Relaxed structures from a DFT study of the gas-phase reaction Al(CH3CH(CH3)O)(CH3)2 + cyclo[OSiH2OSiH2OSiH2] → Al(OSiH2OSiH2OSiH2OCH(CH3)2)(CH3)2; second reactant: a molecular model of a siloxane ring of three Si, surface modeled: silica

They can include metastable forms and fragments. Learned potentials proposed many of the starting structures.

A free molecule (1 Al, 5 C, 19 H, 4 O and 3 Si atoms, singlet), relaxed in ωB97X-D3(BJ):
32
pbc="F F F"
Al -0.519 -1.342 0.696
C -0.768 -1.529 2.629
H -1.292 -0.675 3.093
H 0.194 -1.653 3.158
H -1.371 -2.425 2.858
C 0.466 -2.707 -0.32
H 1.368 -3.071 0.201
H 0.773 -2.426 -1.342
H -0.204 -3.578 -0.438
C 0.79 1.948 2.27
H 0.903 1.14 3.007
H 0.27 2.789 2.754
H 1.789 2.296 1.963
C -0.018 1.468 1.079
H -1.004 1.122 1.417
C -0.216 2.502 -0.015
H -0.783 2.075 -0.854
H 0.743 2.893 -0.389
H -0.785 3.351 0.393
O 0.616 0.251 0.535
Si 1.953 0.279 -0.491
H 2.716 1.503 -0.174
H 2.725 -0.934 -0.188
O 1.484 0.333 -2.033
Si 0.356 -0.015 -3.178
H 0.581 -1.403 -3.646
H 0.55 0.964 -4.267
O -1.138 0.156 -2.578
Si -2.298 -0.662 -1.722
H -2.412 -2.013 -2.336
H -3.553 0.104 -1.916
O -1.916 -0.739 -0.166

The products' complex (1 Al, 5 C, 19 H, 4 O and 3 Si atoms, singlet), relaxed in ωB97X-D3(BJ):
32
pbc="F F F"
Al -1.11 -0.548 0.487
C -1.676 -1.15 2.262
H -2.034 -0.333 2.911
H -2.508 -1.871 2.172
H -0.866 -1.672 2.801
C -2.096 0.849 -0.477
H -1.618 1.123 -1.433
H -3.095 0.452 -0.733
H -2.272 1.78 0.087
C 0.221 1.767 2.28
H 0.565 2.726 2.696
H 0.215 1.018 3.084
H -0.808 1.903 1.917
C 1.154 1.351 1.158
H 2.171 1.234 1.563
C 1.181 2.316 -0.017
H 1.877 1.967 -0.795
H 1.517 3.307 0.325
H 0.181 2.415 -0.461
O 0.763 0.019 0.679
O 0.15 -2.039 -3.1
Si -0.928 -2.591 -1.972
H -0.731 -4.056 -1.862
H -2.298 -2.291 -2.462
O -0.62 -1.853 -0.575
Si 1.947 -1.006 0.019
H 1.719 -2.378 0.491
H 3.204 -0.459 0.58
O 2.054 -0.858 -1.587
Si 1.176 -0.784 -2.976
H 0.433 0.5 -2.961
H 2.132 -0.837 -4.1
